Relaxed surfaces of ReS3MoCl (P-1)

Miller indices refer to the conventional cell with roughly a = 6.4 Å, b = 6.6 Å, c = 12.8 Å, alpha = 74.2°, beta = 76.2°, gamma = 61.2°. A slab's termination, or an adsorbate's site, needn't be the most stable one. Unless it was free, the lattice is the bulk crystal's, which may come from another functional.

A (001) slab (4 Cl, 4 Mo, 4 Re and 12 S atoms), relaxed in r2SCAN+rVV10 with the first 8 atoms held:
24
Lattice="6.3827 0 0 3.135 5.7653 0 0 0 24.2368" pbc="T T F"
Cl 5.57 0.651 10.358
Cl 2.286 0.743 10.455
S 3.931 3.45 10.629
S 7.065 3.68 10.778
S 3.879 5.518 13.499
S 3.848 0.002 13.677
S 5.522 2.676 13.884
S 2.196 2.836 14.048
S 5.517 4.375 7.288
S 8.648 4.599 7.437
Cl 7.159 1.551 7.608
Cl 3.873 1.642 7.714
Mo 4.044 5.095 8.988
Mo 6.907 5.192 8.996
Mo 5.675 2.864 9.071
Mo 2.153 2.96 9.08
Re 5.67 0.493 15.182
Re 2.088 0.633 15.213
Re 4.036 3.95 15.233
Re 6.836 4.09 15.265
S 3.928 1.746 16.396
S 6.985 1.905 16.564
S 8.66 4.587 16.771
S 5.378 4.831 16.95

A (012) slab (12 Cl, 12 Mo, 12 Re and 36 S atoms), relaxed in r2SCAN+rVV10:
72
Lattice="6.3827 0 0 3.2079 15.4462 0 0 0 29.4951" pbc="T T F"
Cl 3.966 12.017 7.139
Cl 7.115 12.087 7.346
S 5.552 4.409 7.441
S 2.293 4.485 7.693
Mo 2.538 12.133 9.06
Mo 5.357 12.188 9.114
Re 4.13 4.586 9.212
S 8.73 14.433 9.231
Re 6.921 4.643 9.288
S 3.955 6.845 9.459
S 5.484 14.44 9.504
S 7.066 6.826 9.756
S 7.144 11.197 10.42
S 2.35 3.655 10.562
S 3.921 11.221 10.72
Mo 7.263 13.503 10.833
S 5.489 3.65 10.873
Mo 3.73 13.558 10.93
Re 2.494 5.927 11.052
Re 5.299 5.97 11.189
Cl 3.912 0.512 11.869
Cl 0.629 0.488 11.999
S 2.351 8.243 11.979
S 5.401 8.208 12.208
Cl 5.53 13.246 12.728
S 7.137 5.644 12.753
Cl 8.631 13.208 12.868
S 3.811 5.602 12.988
Mo 2.429 0.17 13.817
Re 7.242 7.889 13.788
Mo 5.286 0.225 13.898
Re 3.665 7.946 13.925
S 2.266 2.5 13.999
S 7.091 10.217 13.981
S 5.402 2.519 14.274
S 3.806 10.222 14.288
S 5.486 7.021 15.207
S 3.89 14.724 15.221
S 2.201 7.026 15.514
S 7.026 14.743 15.496
Mo 0.799 1.572 15.597
Re 5.627 9.297 15.57
Mo 3.655 1.627 15.678
Re 2.05 9.354 15.707
S 5.482 11.641 16.507
Cl 7.044 4.035 16.627
S 8.538 11.599 16.742
Cl 3.762 3.997 16.767
S 3.891 9.035 17.287
Cl 5.455 1.309 17.496
S 6.941 9 17.516
Cl 2.173 1.285 17.626
Re 3.993 11.273 18.306
Re 6.798 11.316 18.443
Mo 5.562 3.685 18.565
S 3.804 13.593 18.622
Mo 2.03 3.74 18.662
S 5.371 6.022 18.775
S 6.942 13.588 18.933
S 2.148 6.046 19.075
S 2.226 10.417 19.739
S 3.809 2.803 19.991
S 5.337 10.399 20.037
Re 8.753 12.6 20.207
S 6.945 2.81 20.264
Re 5.162 12.657 20.283
Mo 3.935 5.056 20.381
Mo 6.754 5.11 20.436
S 6.999 12.758 21.802
Cl 2.177 5.156 22.149
S 3.74 12.834 22.054
Cl 5.326 5.226 22.356

A (01-1) slab (12 Cl, 12 Mo, 12 Re and 36 S atoms), relaxed in r2SCAN+rVV10 with the first 36 atoms held:
72
Lattice="6.3827 0 0 0.1857 14.769 0 0 0 29.3773" pbc="T T F"
Mo 4.229 6.839 11.987
S 2.46 0.913 12.122
Mo 0.709 6.781 12.065
S 5.782 12.225 12.144
S 5.517 0.688 12.166
Cl 2.508 4.972 12.348
S 5.701 8.656 12.312
S 2.503 11.94 12.256
Cl 5.607 4.841 12.372
S 2.452 8.406 12.423
Re 1.16 13.857 12.453
Re 3.96 13.755 12.555
Re 5.929 12.638 14.415
S 0.869 3.218 14.546
Re 2.346 12.536 14.516
Cl 0.812 6.652 14.622
Cl 4.097 6.784 14.598
S 4.003 2.968 14.657
S 1.003 14.453 14.714
S 0.861 10.711 14.847
S 4.187 10.936 14.803
S 4.106 14.169 14.826
Mo 2.612 4.843 14.905
Mo 5.474 4.785 14.982
Mo 0.981 3.694 16.819
Mo 3.843 3.636 16.897
S 2.535 9.08 16.976
S 2.455 12.312 16.998
S 5.78 12.537 16.954
S 2.453 5.511 17.144
S 5.638 8.795 17.088
Cl 2.359 1.696 17.204
Cl 5.643 1.827 17.18
S 5.586 5.261 17.255
Re 4.295 10.712 17.285
Re 0.713 10.61 17.387
S 5.666 3.86 7.023
S 2.406 3.641 7.162
S 2.463 0.647 7.337
S 5.6 0.351 7.44
Re 0.65 2.182 7.834
Re 4.242 2.235 7.753
Cl 0.935 9.862 9.404
Cl 4.085 9.686 9.519
Re 2.607 0.968 9.64
Re 5.411 0.853 9.728
S 4.114 6.468 9.665
S 0.888 6.193 9.785
S 0.796 2.494 10.039
S 4.068 2.778 9.951
S 4.107 13.806 10.017
S 1.053 14.042 9.981
Mo 5.888 8.064 10.096
Mo 2.327 8.031 10.169
Re 2.67 9.391 19.185
Re 5.458 9.339 19.276
S 4.181 14.743 19.377
Cl 3.948 3.4 19.494
Cl 0.848 3.551 19.494
S 0.935 14.483 19.473
S 4.1 11.226 19.563
S 0.86 10.927 19.684
Mo 5.75 1.598 19.771
Mo 2.216 1.523 19.856
S 0.915 7.934 19.869
S 4.036 7.708 19.993
Mo 4.122 0.298 21.636
Mo 0.559 0.263 21.707
S 5.56 2.127 22.059
S 2.334 1.847 22.175
Cl 2.549 13.4 22.259
Cl 5.698 13.225 22.38

A (010) slab (8 Cl, 8 Mo, 8 Re and 24 S atoms), relaxed in r2SCAN+rVV10:
48
Lattice="6.3827 0 0 -3.062 12.5884 0 0 0 24.6735" pbc="T T F"
Cl 4.077 7.475 6.984
S 2.418 1.111 7.152
Cl 0.842 7.349 7.151
S 5.542 0.956 7.359
Mo 2.647 6.074 8.306
Mo -0.915 6.067 8.383
Re -2.067 12.45 8.422
S 0.874 4.432 8.507
Re 0.724 12.43 8.515
S 2.536 10.819 8.606
S 4.027 4.223 8.726
S -0.709 10.58 8.809
S 2.456 7.471 10.136
S 0.819 1.16 10.277
S -0.788 7.271 10.325
S 3.932 0.926 10.464
Mo 0.99 5.657 10.505
Mo 3.84 5.623 10.611
Re 2.679 11.949 10.638
Re -0.898 11.874 10.762
Cl -0.741 4.074 11.581
S 0.942 10.485 11.551
Cl 2.359 3.953 11.654
S -2.388 10.28 11.673
S 5.596 0.21 13.001
Cl 0.849 6.537 13.02
S 2.266 0.005 13.123
Cl 3.949 6.416 13.093
Re 1.043 11.205 13.911
Re -2.533 11.129 14.035
Mo -0.633 4.867 14.062
Mo 2.218 4.833 14.168
S -0.724 9.564 14.21
S 3.996 3.218 14.349
S 2.389 9.329 14.397
S 0.752 3.019 14.538
S -0.82 6.267 15.948
S 0.855 12.498 15.864
S -2.39 12.259 16.068
S 2.334 6.058 16.167
Re -0.578 10.648 16.158
Mo 4.123 4.423 16.29
Re 2.213 10.628 16.252
Mo 0.561 4.415 16.368
S 4.049 9.534 17.314
Cl 2.366 3.141 17.523
S 0.789 9.379 17.522
Cl 5.513 3.015 17.689
